Relaxed structures: Pa-3 MgSe2(110) on F-43m GaN(110)

1 cell of MgSe2(110) on 4 of GaN(110), with [001] along [1-10]; the film is strained by −1.3% and −1.3% in the plane and +1.0% along its normal. The learned potential PET-MAD placed the film on the substrate, for up to three pairs of terminations. DFT then relaxed up to 6 Å on each side of the interface, with the rest of the substrate held and the rest of the film rigid, and the same atoms of each slab alone.

The interface (48 Ga, 16 Mg, 48 N and 32 Se atoms), relaxed in r2SCAN+rVV10:
144
Lattice="6.359 0 0 0 8.993 0 0 0 50.4" pbc="T T F"
N 0.003 3.362 6.853
N 3.182 3.362 6.853
N 0.003 7.858 6.853
N 3.182 7.858 6.853
Ga 1.592 2.466 7.081
Ga 4.771 2.466 7.081
Ga 1.592 6.962 7.081
Ga 4.771 6.962 7.081
Ga 0.002 0.015 8.411
Ga 3.182 0.015 8.411
Ga 0.002 4.512 8.411
Ga 3.182 4.512 8.411
N 1.591 1.116 8.451
N 4.771 1.116 8.451
N 1.591 5.612 8.451
N 4.771 5.612 8.451
N 0.001 3.382 10.036
N 3.18 3.382 10.036
N 0.001 7.878 10.036
N 3.18 7.878 10.036
Ga 1.591 2.258 10.063
Ga 4.77 2.258 10.063
Ga 1.591 6.754 10.063
Ga 4.77 6.754 10.063
Ga 0 0 11.629
Ga 3.179 0 11.629
N 1.59 1.124 11.629
N 4.769 1.124 11.629
Ga 0 4.497 11.629
Ga 3.179 4.497 11.629
N 1.59 5.621 11.629
N 4.769 5.621 11.629
Ga 1.59 2.248 13.219
Ga 4.769 2.248 13.219
N 0 3.372 13.219
N 3.179 3.372 13.219
Ga 1.59 6.745 13.219
Ga 4.769 6.745 13.219
N 0 7.869 13.219
N 3.179 7.869 13.219
Ga 0 0 14.808
Ga 3.179 0 14.808
N 1.59 1.124 14.808
N 4.769 1.124 14.808
Ga 0 4.497 14.808
Ga 3.179 4.497 14.808
N 1.59 5.621 14.808
N 4.769 5.621 14.808
Ga 1.59 2.248 16.398
Ga 4.769 2.248 16.398
N 0 3.372 16.398
N 3.179 3.372 16.398
Ga 1.59 6.745 16.398
Ga 4.769 6.745 16.398
N 0 7.869 16.398
N 3.179 7.869 16.398
Ga 0 0 17.988
Ga 3.179 0 17.988
N 1.59 1.124 17.988
N 4.769 1.124 17.988
Ga 0 4.497 17.988
Ga 3.179 4.497 17.988
N 1.59 5.621 17.988
N 4.769 5.621 17.988
Ga 1.582 2.244 19.59
Ga 4.779 2.256 19.559
N 0.006 3.379 19.596
N 3.175 3.359 19.564
Ga 1.592 6.745 19.579
Ga 4.771 6.748 19.552
N 0.004 7.869 19.578
N 3.18 7.874 19.573
N 4.782 1.129 21.144
Ga 3.173 4.498 21.12
N 4.771 5.61 21.096
Ga 0.008 0.007 21.151
Ga 3.177 0.021 21.15
N 1.584 1.123 21.191
Ga 0.01 4.497 21.214
N 1.591 5.631 21.179
Ga 4.813 2.319 22.667
N 3.148 3.288 22.712
Ga 4.761 6.768 22.686
N 3.175 7.895 22.721
N 0.055 3.365 22.844
Ga 1.6 6.763 22.779
N 6.357 7.883 22.77
Ga 1.571 2.178 22.85
Ga 3.214 4.67 24.013
N 4.778 5.53 24.036
N 4.734 1.14 24.218
Ga 6.308 0.021 24.316
Ga 6.352 4.672 24.432
N 1.668 5.651 24.367
Ga 3.171 8.916 24.36
N 1.574 1.026 24.527
Se 4.531 2.322 25.676
Se 4.226 7.708 26.117
Mg 2.055 6.148 26.409
Mg 1.974 1.762 26.508
Se 6.113 5.078 26.814
Se 5.928 1.626 27.47
Se 2.877 3.992 27.868
Se 1.294 7.533 28.583
Mg 5.042 8.403 28.619
Se 2.606 0.528 28.8
Mg 5.333 3.903 28.897
Se 1.455 3.972 29.78
Se 4.503 6.201 30.067
Se 5.851 0.701 31.002
Mg 1.996 6.271 30.997
Mg 1.989 1.721 31.085
Se 4.525 2.658 31.083
Se 5.874 6.237 32.01
Se 2.696 8.487 32.37
Se 1.344 3.012 33.341
Mg 5.194 3.986 33.34
Se 2.685 4.971 33.339
Mg 5.194 8.488 33.337
Se 1.329 8.487 34.311
Se 4.506 1.742 34.671
Mg 2.011 1.742 35.641
Se 5.867 5.259 35.64
Mg 2.014 6.241 35.641
Se 4.524 7.216 35.635
Se 5.874 1.74 36.611
Se 2.696 3.991 36.972
Se 2.685 0.475 37.941
Mg 5.194 3.991 37.939
Se 1.344 7.508 37.942
Mg 5.194 8.482 37.941
Se 1.34 4.006 38.933
Se 4.521 6.24 39.217
Se 5.874 0.794 40.121
Se 4.455 2.684 40.176
Mg 2.116 6.229 40.322
Mg 1.966 1.788 40.366
Se 5.924 6.333 41.158
Se 2.581 8.544 41.765
Mg 5.269 4.065 42.182
Mg 5.209 8.524 42.258
Se 2.786 4.933 42.6
Se 1.303 3.044 42.671
Se 1.044 8.444 43.598

The strained slab of Pa-3 MgSe2(110) alone (16 Mg and 32 Se atoms), relaxed in r2SCAN+rVV10:
48
Lattice="6.359 0 0 0 8.993 0 0 0 32" pbc="T T F"
Se 4.262 1.74 6.876
Se 4.492 7.201 7.787
Se 5.975 5.307 7.87
Mg 2.071 1.726 8.218
Mg 2.097 6.188 8.301
Se 5.8 1.687 8.709
Se 2.761 3.929 9.337
Mg 5.327 4.012 10.139
Mg 5.147 8.447 10.101
Se 1.299 7.552 10.32
Se 2.693 0.466 10.377
Se 1.364 4.002 11.265
Se 4.536 6.23 11.56
Se 5.86 0.756 12.504
Se 4.559 2.738 12.502
Mg 2.017 1.763 12.606
Mg 2.045 6.242 12.576
Se 5.889 6.245 13.516
Se 2.712 8.495 13.876
Se 1.36 3.02 14.846
Mg 5.209 3.994 14.845
Se 2.7 4.979 14.845
Mg 5.209 8.496 14.843
Se 1.345 8.495 15.817
Se 4.522 1.75 16.177
Mg 2.026 1.75 17.146
Se 5.882 5.267 17.145
Mg 2.029 6.249 17.147
Se 4.539 7.224 17.14
Se 5.889 1.748 18.117
Se 2.712 3.999 18.477
Se 2.7 0.482 19.446
Mg 5.209 3.999 19.444
Se 1.36 7.516 19.448
Mg 5.209 8.49 19.447
Se 1.355 4.014 20.439
Se 4.536 6.248 20.723
Se 5.89 0.802 21.626
Se 4.47 2.692 21.681
Mg 2.131 6.237 21.828
Mg 1.981 1.796 21.872
Se 5.939 6.341 22.663
Se 2.596 8.552 23.271
Mg 5.285 4.073 23.688
Mg 5.224 8.532 23.764
Se 2.801 4.941 24.106
Se 1.319 3.052 24.177
Se 1.059 8.452 25.104
